Relaxed crystal structures

NaFe2O3 (C2/m), relaxed in r2SCAN+U:
{"group": "C2/m", "cell": {"a": 5.277, "b": 3.019, "c": 7.863, "beta": 91.07}, "sites": [["Na", "2a", 0, 0, 0], ["Fe", "4i", 0.3358, 0, 0.6693], ["O", "2c", 0, 0, 0.5], ["O", "4i", 0.3419, 0, 0.2021]]}

Fe3TaO6 (P1), relaxed in r2SCAN+U:
{"group": "P1", "cell": {"a": 5.146, "b": 5.212, "c": 5.496, "alpha": 117.27, "beta": 90.22, "gamma": 119.31}, "sites": [["Fe", "1a", 0, 0, 0], ["Fe", "1a", 0.2178, 0.4516, 0.6425], ["Fe", "1a", 0.5019, 0.0066, 0.505], ["Ta", "1a", 0.7169, 0.4373, 0.1288], ["O", "1a", 0.0857, 0.8948, 0.3334], ["O", "1a", 0.3193, 0.9213, 0.8443], ["O", "1a", 0.4379, 0.5188, 0.3322], ["O", "1a", 0.5814, 0.5204, 0.8363], ["O", "1a", 0.8259, 0.2514, 0.3194], ["O", "1a", 0.9134, 0.2485, 0.8222]]}

LiMnFe2O4 (P-1), relaxed in r2SCAN+U:
{"group": "P-1", "cell": {"a": 3.038, "b": 5.174, "c": 5.194, "alpha": 108.08, "beta": 90.41, "gamma": 90.53}, "sites": [["Li", "1a", 0, 0, 0], ["Mn", "1f", 0.5, 0, 0.5], ["Fe", "1e", 0.5, 0.5, 0], ["Fe", "1g", 0, 0.5, 0.5], ["O", "2i", 0.0011, 0.2573, 0.7708], ["O", "2i", 0.4804, 0.7357, 0.7498]]}

LiMnFe2O4 (P1), relaxed in r2SCAN+U:
{"group": "P1", "cell": {"a": 3.026, "b": 5.257, "c": 5.223, "alpha": 80.35, "beta": 74.22, "gamma": 90.67}, "sites": [["Mn", "1a", 0, 0, 0], ["Li", "1a", 0.5039, 0.5067, -0.0029], ["Fe", "1a", 0.7546, 0.2733, 0.4867], ["Fe", "1a", 0.2644, 0.7518, 0.5011], ["O", "1a", 0.3767, 0.1458, 0.2553], ["O", "1a", 0.1424, 0.3662, 0.7255], ["O", "1a", 0.9009, 0.6246, 0.2531], ["O", "1a", 0.6249, 0.8955, 0.7311]]}

LiNiFe2O4 (P1), relaxed in r2SCAN+U:
{"group": "P1", "cell": {"a": 2.978, "b": 5.168, "c": 5.124, "alpha": 80.31, "beta": 74.02, "gamma": 90.19}, "sites": [["Ni", "1a", 0, 0, 0], ["Li", "1a", 0.5077, 0.5077, -0.0009], ["Fe", "1a", 0.7497, 0.2658, 0.4888], ["Fe", "1a", 0.2596, 0.747, 0.5057], ["O", "1a", 0.3791, 0.1347, 0.2506], ["O", "1a", 0.1306, 0.3578, 0.7335], ["O", "1a", 0.8955, 0.6257, 0.253], ["O", "1a", 0.6164, 0.8922, 0.7464]]}

LiFe3O4 (P1), relaxed in r2SCAN+U:
{"group": "P1", "cell": {"a": 3.024, "b": 5.194, "c": 5.232, "alpha": 78.42, "beta": 73.99, "gamma": 90.43}, "sites": [["Fe", "1a", 0, 0, 0], ["Li", "1a", 0.5068, 0.5118, 0.9939], ["Fe", "1a", 0.7576, 0.2667, 0.484], ["Fe", "1a", 0.2599, 0.7522, 0.5029], ["O", "1a", 0.3773, 0.153, 0.2548], ["O", "1a", 0.1372, 0.3557, 0.7283], ["O", "1a", 0.9011, 0.6351, 0.2501], ["O", "1a", 0.6242, 0.887, 0.7312]]}
